Relaxed surfaces of MoTa3C4 (Pm-3m)

Miller indices refer to the conventional cell with roughly a = 4.4 Å. A slab's termination, or an adsorbate's site, needn't be the most stable one. Unless it was free, the lattice is the bulk crystal's, which may come from another functional.

A (100) slab (12 C, 3 Mo and 9 Ta atoms), relaxed in r2SCAN with the first 8 atoms held:
24
Lattice="4.4386 0 0 0 4.4386 0 0 0 25.9966" pbc="T T F"
Mo 0 0 11.889
C 2.219 0 11.889
C 0 2.219 11.889
Ta 2.219 2.219 11.889
C 0 0 14.108
Ta 2.219 0 14.108
Ta 0 2.219 14.108
C 2.219 2.219 14.108
C 2.219 0 7.396
C 0 2.219 7.396
Mo 0 0 7.642
Ta 2.219 2.219 7.579
C 0 0 9.67
Ta 2.219 0 9.711
Ta 0 2.219 9.711
C 2.219 2.219 9.654
Mo 0 0 16.254
Ta 2.219 2.219 16.29
C 2.219 0 16.361
C 0 2.219 16.361
Ta 2.219 0 18.417
Ta 0 2.219 18.417
C 2.219 2.219 18.563
C 0 0 18.681
